Relaxed surfaces of SbLiF6 (R-3)

Miller indices refer to the conventional cell with roughly a = 5.1 Å, c = 13.3 Å. A slab's termination, or an adsorbate's site, needn't be the most stable one. Unless it was free, the lattice is the bulk crystal's, which may come from another functional.

A (01-12) slab (18 F, 3 Li and 3 Sb atoms), relaxed in r2SCAN+rVV10:
24
Lattice="4.9524 0 0 0 5.3592 0 0 0 25.0551" pbc="T T F"
F 0.627 0.626 7.095
F 3.984 2.373 8.363
F 3.391 5.113 8.398
Sb 4.925 0.789 8.828
Li 2.503 3.482 8.999
F 1.479 1.843 9.316
F 0.879 4.554 9.341
F 4.293 0.962 10.611
F 3.174 3.662 10.78
F 1.608 0.098 12.021
F 0.946 2.859 12.028
Li 0 1.174 12.528
Sb 2.476 3.854 12.528
F 3.344 2.251 13.034
F 4.006 4.849 13.027
F 1.779 4.046 14.275
F 0.66 1.386 14.444
F 3.473 0.506 15.739
F 4.073 3.154 15.714
Li 2.45 4.226 16.056
Sb 0.028 1.56 16.227
F 1.561 2.594 16.657
F 0.969 5.334 16.692
F 4.326 1.723 17.96

A (2-1-16) slab (42 F, 7 Li and 7 Sb atoms), relaxed in r2SCAN+rVV10:
56
Lattice="7.2971 0 0 -3.3611 7.8919 0 0 0 27.1003" pbc="T T F"
F 0.382 3.485 7.022
F -0.371 6.086 7.211
F 5.362 4.195 8.232
Sb -0.082 4.672 8.382
F 1.757 5.169 8.614
Li 3.545 4.491 8.7
F 3.996 0.227 8.846
F 3.034 2.722 8.914
F 0.171 3.243 9.632
F -0.551 5.749 9.882
F 1.568 0.778 9.958
Sb 3.367 1.35 10.188
Li -0.26 1.477 10.299
F 5.132 2.026 10.427
F 3.949 4.992 10.481
F 3.065 7.481 10.611
F 3.656 0.021 11.509
F 2.782 2.524 11.564
F 1.601 5.469 11.641
Li -0.287 6.055 11.81
Sb 3.359 6.114 11.893
F -2.159 6.718 12.116
F 0.042 1.711 12.179
F -0.888 4.211 12.262
F 3.678 4.72 13.132
F 4.956 2.224 13.321
F 2.77 7.252 13.28
Sb -0.575 2.863 13.55
Li 3.074 2.863 13.55
F 1.191 3.502 13.779
F 0.017 6.365 13.82
F 2.469 1.006 13.968
F -0.261 1.514 14.838
F -1.192 4.015 14.921
F -2.352 6.9 14.985
Sb -0.573 7.503 15.207
Li 3.074 7.563 15.29
F 4.546 0.257 15.459
F 3.365 3.202 15.536
F 2.491 5.705 15.591
F -0.279 6.136 16.49
F 2.198 0.734 16.619
F 1.015 3.7 16.674
Li -0.89 4.249 16.801
Sb 2.78 4.375 16.913
F 4.579 4.948 17.142
F 3.337 7.869 17.218
F 5.976 2.482 17.468
F 3.113 3.004 18.187
F 2.151 5.498 18.254
Li 2.603 1.235 18.4
F 4.39 0.557 18.486
Sb 6.229 1.054 18.718
F 0.785 1.531 18.868
F 3.157 7.532 19.889
F 5.765 2.241 20.078

A (11-26) slab (42 F, 7 Li and 7 Sb atoms), relaxed in r2SCAN+rVV10:
56
Lattice="7.2971 0 0 -3.3611 7.8919 0 0 0 28.0075" pbc="T T F"
F 1.387 4.019 7.059
F 0.631 1.885 8.569
F -0.707 4.188 8.742
F -1.888 7.048 8.816
Sb 1.132 3.657 8.865
F 2.981 3.165 9.031
Li 4.817 3.666 9.228
F 1.623 5.453 9.286
F 4.473 5.099 10.367
F 3.289 7.478 10.437
F 5.385 2.388 10.495
Sb -2.214 6.885 10.638
F 0.903 3.399 10.744
Li 1.476 6.723 10.728
F -0.431 6.267 10.893
F 1.737 0.756 11
F 4.493 0.388 11.96
F 3.326 2.796 12.112
F 2.076 5.635 12.161
Li 1.424 2.224 12.253
Sb 5.085 2.145 12.356
F -2.515 6.617 12.494
F -0.433 1.536 12.553
F -1.62 3.91 12.698
F 1.132 3.636 13.644
F 2.045 1.03 13.812
F -0.041 6.029 13.761
Li -1.924 5.396 14.004
Sb 1.725 5.396 14.004
F 4.766 1.87 14.196
F 3.491 4.763 14.246
F 2.317 7.156 14.364
F -2.228 6.883 15.31
F -0.053 1.365 15.454
F -1.332 4.176 15.513
Sb 1.726 0.756 15.652
Li 5.387 0.677 15.754
F 1.374 5.158 15.847
F 3.485 0.104 15.896
F 2.318 2.512 16.047
F 5.074 2.144 17.007
F 3.881 4.525 17.114
Li 1.973 4.069 17.28
F 2.546 7.394 17.264
Sb -1.634 3.908 17.37
F 1.426 0.513 17.513
F 0.161 3.315 17.571
F -1.023 5.694 17.641
F 1.827 5.339 18.722
Li -1.367 7.127 18.78
F 0.468 7.628 18.976
Sb 2.318 7.136 19.142
F 5.337 3.744 19.192
F 4.156 6.605 19.265
F 6.18 1.016 19.438
F 2.063 6.774 20.948
